Relaxed crystal structures

La3Ni2B2N3 (I4/mmm), relaxed in r2SCAN+rVV10:
{"group": "I4/mmm", "cell": {"a": 3.751, "c": 19.841}, "sites": [["La", "4e", 0, 0, 0.3691], ["La", "2a", 0, 0, 0], ["Ni", "4d", 0, 0.5, 0.25], ["B", "4e", 0, 0, 0.2006], ["N", "4e", 0, 0, 0.1278], ["N", "2b", 0, 0, 0.5]]}

SrLa2Ni2B2ON2 (I4/mmm), relaxed in r2SCAN+rVV10:
{"group": "I4/mmm", "cell": {"a": 3.685, "c": 20.251}, "sites": [["La", "4e", 0, 0, 0.3701], ["Sr", "2a", 0, 0, 0], ["Ni", "4d", 0, 0.5, 0.25], ["B", "4e", 0, 0, 0.1966], ["N", "4e", 0, 0, 0.1252], ["O", "2b", 0, 0, 0.5]]}

BaLa5Ni4B4ON5 (P4/mmm), relaxed in r2SCAN+rVV10:
{"group": "P4/mmm", "cell": {"a": 3.759, "c": 20.07}, "sites": [["Ba", "1a", 0, 0, 0], ["O", "1c", 0.5, 0.5, 0], ["N", "2g", 0, 0, 0.1338], ["B", "2g", 0, 0, 0.2055], ["La", "2h", 0.5, 0.5, 0.1362], ["Ni", "4i", 0, 0.5, 0.2534], ["B", "2h", 0.5, 0.5, 0.3019], ["N", "2h", 0.5, 0.5, 0.3738], ["La", "2g", 0, 0, 0.371], ["La", "1d", 0.5, 0.5, 0.5], ["N", "1b", 0, 0, 0.5]]}
